Relaxed crystal structures

ScTi6N9 (R-3), relaxed in r2SCAN:
{"group": "R-3", "cell": {"a": 5.199, "c": 22.724}, "sites": [["Sc", "3a", 0, 0, 0], ["Ti", "18f", 0.345, 0.3418, 0.1083], ["N", "18f", 0.3174, -0.0003, 0.0671], ["N", "6c", 0, 0, 0.1691], ["N", "3b", 0, 0, 0.5]]}

ScTi8N11 (C2/m), relaxed in r2SCAN:
{"group": "C2/m", "cell": {"a": 19.585, "b": 2.987, "c": 7.494, "beta": 106.12}, "sites": [["Sc", "2a", 0, 0, 0], ["Ti", "4i", 0.1777, 0, 0.4426], ["Ti", "4i", 0.5439, 0, 0.3669], ["Ti", "4i", 0.74, 0, 0.8237], ["Ti", "4i", 0.9004, 0, 0.2521], ["N", "4i", 0.0855, 0, 0.2612], ["N", "4i", 0.2738, 0, 0.6736], ["N", "4i", 0.4537, 0, 0.1525], ["N", "4i", 0.6388, 0, 0.597], ["N", "4i", 0.8097, 0, 0.0683], ["N", "2c", 0, 0, 0.5]]}

ScHf4Ti4N11 (C2/m), relaxed in r2SCAN:
{"group": "C2/m", "cell": {"a": 20.67, "b": 3.087, "c": 7.613, "beta": 106.62}, "sites": [["Sc", "2a", 0, 0, 0], ["Hf", "4i", 0.1766, 0, 0.4339], ["Ti", "4i", 0.5422, 0, 0.3605], ["Ti", "4i", 0.7389, 0, 0.8307], ["Hf", "4i", 0.9027, 0, 0.2519], ["N", "4i", 0.0791, 0, 0.2579], ["N", "4i", 0.2716, 0, 0.6797], ["N", "4i", 0.4557, 0, 0.1479], ["N", "4i", 0.6374, 0, 0.5932], ["N", "4i", 0.8063, 0, 0.0635], ["N", "2c", 0, 0, 0.5]]}

ScTi8N11 (C2/m), relaxed in r2SCAN:
{"group": "C2/m", "cell": {"a": 19.808, "b": 3.001, "c": 7.464, "beta": 105.78}, "sites": [["Sc", "2a", 0, 0, 0], ["Ti", "4i", 0.185, 0, 0.489], ["Ti", "4i", 0.5443, 0, 0.3731], ["Ti", "4i", 0.3518, 0, 0.8862], ["Ti", "4i", 0.9, 0, 0.2482], ["N", "4i", 0.0915, 0, 0.2475], ["N", "4i", 0.2803, 0, 0.6514], ["N", "4i", 0.4542, 0, 0.1431], ["N", "4i", 0.6329, 0, 0.5982], ["N", "4i", 0.8303, 0, 0.0206], ["N", "2c", 0, 0, 0.5]]}

ScTi8N11 (P-1), relaxed in r2SCAN:
{"group": "P-1", "cell": {"a": 5.199, "b": 5.16, "c": 8.014, "alpha": 90.83, "beta": 83, "gamma": 99.39}, "sites": [["Sc", "1a", 0, 0, 0], ["Ti", "2i", 0.467, 0.8907, 0.1707], ["Ti", "2i", 0.2083, 0.3633, 0.2565], ["Ti", "2i", 0.9166, 0.8001, 0.3597], ["Ti", "2i", 0.6414, 0.2678, 0.4419], ["N", "2i", 0.3639, 0.1963, 0.0562], ["N", "2i", 0.1148, 0.6818, 0.1631], ["N", "2i", 0.8267, 0.1145, 0.2431], ["N", "2i", 0.5438, 0.5891, 0.3279], ["N", "2i", 0.2805, 0.0469, 0.4077], ["N", "1g", 0, 0.5, 0.5]]}

ScTi8N11 (C2/m), relaxed in r2SCAN:
{"group": "C2/m", "cell": {"a": 15.635, "b": 3.009, "c": 8.982, "beta": 95.29}, "sites": [["Sc", "2a", 0, 0, 0], ["Ti", "4i", 0.1081, 0, 0.4649], ["Ti", "4i", 0.1818, 0, 0.8917], ["Ti", "4i", 0.352, 0, 0.8047], ["Ti", "4i", 0.4603, 0, 0.2828], ["N", "4i", 0.052, 0, 0.2342], ["N", "4i", 0.1199, 0, 0.6895], ["N", "4i", 0.2279, 0, 0.1298], ["N", "4i", 0.3279, 0, 0.5944], ["N", "4i", 0.4059, 0, 0.0497], ["N", "2d", 0.5, 0, 0.5]]}

ScHf2Ti6N11 (C2/m), relaxed in r2SCAN:
{"group": "C2/m", "cell": {"a": 20.034, "b": 3.047, "c": 7.574, "beta": 106.13}, "sites": [["Sc", "2a", 0, 0, 0], ["Ti", "4i", 0.1792, 0, 0.4406], ["Ti", "4i", 0.5471, 0, 0.3626], ["Ti", "4i", 0.742, 0, 0.8269], ["Hf", "4i", 0.9026, 0, 0.2567], ["N", "4i", 0.0859, 0, 0.2611], ["N", "4i", 0.2729, 0, 0.6719], ["N", "4i", 0.4573, 0, 0.1499], ["N", "4i", 0.6396, 0, 0.5902], ["N", "4i", 0.806, 0, 0.0664], ["N", "2c", 0, 0, 0.5]]}

ScHf2Ti6N11 (C2/m), relaxed in PBEsol:
{"group": "C2/m", "cell": {"a": 19.919, "b": 3.028, "c": 7.526, "beta": 106.1}, "sites": [["Sc", "2a", 0, 0, 0], ["Ti", "4i", 0.1792, 0, 0.4414], ["Ti", "4i", 0.5471, 0, 0.3631], ["Ti", "4i", 0.7411, 0, 0.8257], ["Hf", "4i", 0.9028, 0, 0.2571], ["N", "4i", 0.0863, 0, 0.2601], ["N", "4i", 0.2731, 0, 0.6728], ["N", "4i", 0.4573, 0, 0.1491], ["N", "4i", 0.6401, 0, 0.5898], ["N", "4i", 0.8062, 0, 0.0655], ["N", "2c", 0, 0, 0.5]]}

Sc2Ti6TaN11 (P-1), relaxed in r2SCAN:
{"group": "P-1", "cell": {"a": 5.257, "b": 5.247, "c": 7.961, "alpha": 89.18, "beta": 83.81, "gamma": 99.17}, "sites": [["Ta", "1a", 0, 0, 0], ["Ti", "2i", 0.4658, 0.8907, 0.174], ["Ti", "2i", 0.1989, 0.3702, 0.2493], ["Ti", "2i", 0.915, 0.8085, 0.3626], ["Sc", "2i", 0.6396, 0.2731, 0.4411], ["N", "2i", 0.3516, 0.2009, 0.05], ["N", "2i", 0.1076, 0.699, 0.1525], ["N", "2i", 0.8343, 0.1159, 0.2257], ["N", "2i", 0.5379, 0.6017, 0.3173], ["N", "2i", 0.2638, 0.0497, 0.4048], ["N", "1g", 0, 0.5, 0.5]]}

ScHf2Ti6N11 (Cm), relaxed in r2SCAN:
{"group": "Cm", "cell": {"a": 20.061, "b": 3.043, "c": 7.56, "beta": 106.4}, "sites": [["Hf", "2a", 0, 0, 0], ["Ti", "2a", 0.1791, 0, 0.4395], ["Ti", "2a", 0.8202, 0, 0.5573], ["Ti", "2a", 0.5485, 0, 0.373], ["Ti", "2a", 0.4536, 0, 0.6343], ["Ti", "2a", 0.7386, 0, 0.8225], ["Ti", "2a", 0.2572, 0, 0.1674], ["Hf", "2a", 0.9012, 0, 0.2548], ["Sc", "2a", 0.0968, 0, 0.7429], ["N", "2a", 0.0842, 0, 0.2569], ["N", "2a", 0.9143, 0, 0.7414], ["N", "2a", 0.2724, 0, 0.6687], ["N", "2a", 0.7264, 0, 0.3253], ["N", "2a", 0.4555, 0, 0.1423], ["N", "2a", 0.5407, 0, 0.8544], ["N", "2a", 0.6393, 0, 0.5851], ["N", "2a", 0.3599, 0, 0.4101], ["N", "2a", 0.8051, 0, 0.0638], ["N", "2a", 0.1943, 0, 0.9296], ["N", "2a", -0.0011, 0, 0.498]]}

ScHf2Ti6N11 (P-1), relaxed in r2SCAN:
{"group": "P-1", "cell": {"a": 5.302, "b": 5.318, "c": 7.975, "alpha": 90.55, "beta": 82.98, "gamma": 98.83}, "sites": [["Sc", "1a", 0, 0, 0], ["Hf", "2i", 0.7226, 0.4553, 0.097], ["Ti", "2i", 0.4341, 0.9144, 0.1915], ["Ti", "2i", 0.9013, 0.8431, 0.3687], ["Ti", "2i", 0.6761, 0.3101, 0.4629], ["N", "2i", 0.3805, 0.2191, 0.0344], ["N", "2i", 0.0891, 0.6978, 0.136], ["N", "2i", 0.7832, 0.1244, 0.2375], ["N", "2i", 0.566, 0.6095, 0.3313], ["N", "2i", 0.2557, 0.0086, 0.4172], ["N", "1g", 0, 0.5, 0.5]]}

ScHf2Ti6N11 (C2/m), relaxed in r2SCAN:
{"group": "C2/m", "cell": {"a": 9.922, "b": 2.967, "c": 14.242, "beta": 101.01}, "sites": [["Sc", "2a", 0, 0, 0], ["Ti", "4i", 0.2901, 0, 0.1025], ["Hf", "4i", 0.5725, 0, 0.2275], ["Ti", "4i", 0.3529, 0, 0.353], ["Ti", "4i", 0.1188, 0, 0.4486], ["N", "4i", 0.6564, 0, 0.0485], ["N", "4i", 0.938, 0, 0.1378], ["N", "4i", 0.2331, 0, 0.2295], ["N", "4i", 0.9908, 0, 0.3241], ["N", "4i", 0.7434, 0, 0.4086], ["N", "2d", 0.5, 0, 0.5]]}
